Relaxed crystal structures

MgB2 (P6/mmm), relaxed in r2SCAN:
{"group": "P6/mmm", "cell": {"a": 3.068, "c": 3.514}, "sites": [["Mg", "1a", 0, 0, 0], ["B", "2d", "1/3", "2/3", 0.5]]}

YRu3B2 (P6/mmm), relaxed in r2SCAN:
{"group": "P6/mmm", "cell": {"a": 5.48, "c": 3.015}, "sites": [["Y", "1a", 0, 0, 0], ["B", "2c", "1/3", "2/3", 0], ["Ru", "3g", 0.5, 0, 0.5]]}

LiB (P6/mmm), relaxed in r2SCAN:
{"group": "P6/mmm", "cell": {"a": 3.032, "c": 6.267}, "sites": [["Li", "2e", 0, 0, 0.2754], ["B", "2d", "1/3", "2/3", 0.5]]}

LiAlB4 (P6/mmm), relaxed in r2SCAN:
{"group": "P6/mmm", "cell": {"a": 2.992, "c": 6.689}, "sites": [["Al", "1a", 0, 0, 0], ["Li", "1b", 0, 0, 0.5], ["B", "4h", "1/3", "2/3", 0.2335]]}

LiVB4 (P6/mmm), relaxed in r2SCAN:
{"group": "P6/mmm", "cell": {"a": 2.943, "c": 6.759}, "sites": [["V", "1a", 0, 0, 0], ["Li", "1b", 0, 0, 0.5], ["B", "4h", "1/3", "2/3", 0.2255]]}

LiCrB4 (P6/mmm), relaxed in r2SCAN:
{"group": "P6/mmm", "cell": {"a": 2.947, "c": 6.715}, "sites": [["Cr", "1a", 0, 0, 0], ["Li", "1b", 0, 0, 0.5], ["B", "4h", "1/3", "2/3", 0.2268]]}

LiMnB4 (P6/mmm), relaxed in r2SCAN:
{"group": "P6/mmm", "cell": {"a": 2.965, "c": 6.631}, "sites": [["Mn", "1a", 0, 0, 0], ["Li", "1b", 0, 0, 0.5], ["B", "4h", "1/3", "2/3", 0.2258]]}

LiTiB4 (P6/mmm), relaxed in r2SCAN:
{"group": "P6/mmm", "cell": {"a": 3.016, "c": 6.773}, "sites": [["Ti", "1a", 0, 0, 0], ["Li", "1b", 0, 0, 0.5], ["B", "4h", "1/3", "2/3", 0.2321]]}

LiV2B6 (P6/mmm), relaxed in r2SCAN:
{"group": "P6/mmm", "cell": {"a": 2.958, "c": 9.767}, "sites": [["Li", "1b", 0, 0, 0.5], ["V", "2e", 0, 0, 0.1534], ["B", "2c", "1/3", "2/3", 0], ["B", "4h", "1/3", "2/3", 0.3111]]}

LiVB4 (P6/mmm), relaxed in r2SCAN:
{"group": "P6/mmm", "cell": {"a": 2.958, "c": 13.353}, "sites": [["V", "2e", 0, 0, 0.1121], ["Li", "2e", 0, 0, 0.3676], ["B", "2c", "1/3", "2/3", 0], ["B", "4h", "1/3", "2/3", 0.2273], ["B", "2d", "1/3", "2/3", 0.5]]}

LiNbB4 (P6/mmm), relaxed in r2SCAN:
{"group": "P6/mmm", "cell": {"a": 3.024, "c": 7.044}, "sites": [["Nb", "1a", 0, 0, 0], ["Li", "1b", 0, 0, 0.5], ["B", "4h", "1/3", "2/3", 0.239]]}

LiMoB4 (P6/mmm), relaxed in r2SCAN:
{"group": "P6/mmm", "cell": {"a": 2.965, "c": 7.006}, "sites": [["Mo", "1a", 0, 0, 0], ["Li", "1b", 0, 0, 0.5], ["B", "4h", "1/3", "2/3", 0.2381]]}
